Relaxed crystal structures

LiYO2 (Pnma), relaxed in r2SCAN:
{"group": "Pnma", "cell": {"a": 11.147, "b": 3.372, "c": 5.267}, "sites": [["Li", "4c", 0.0667, 0.25, 0.0957], ["Y", "4c", 0.3597, 0.25, 0.0449], ["O", "4c", 0.0268, 0.25, 0.7421], ["O", "4c", 0.2051, 0.25, 0.3056]]}

YScO3 (P63cm), relaxed in r2SCAN:
{"group": "P6_3cm", "cell": {"a": 6.168, "c": 12.179}, "sites": [["Y", "2a", 0, 0, 0.272], ["Y", "4b", "1/3", "2/3", 0.2338], ["Sc", "6c", 0.3337, 0, -0.0006], ["O", "6c", 0.3081, 0, 0.167], ["O", "6c", 0.6412, 0, 0.3328], ["O", "2a", 0, 0, 0.4741], ["O", "4b", "1/3", "2/3", 0.0188]]}
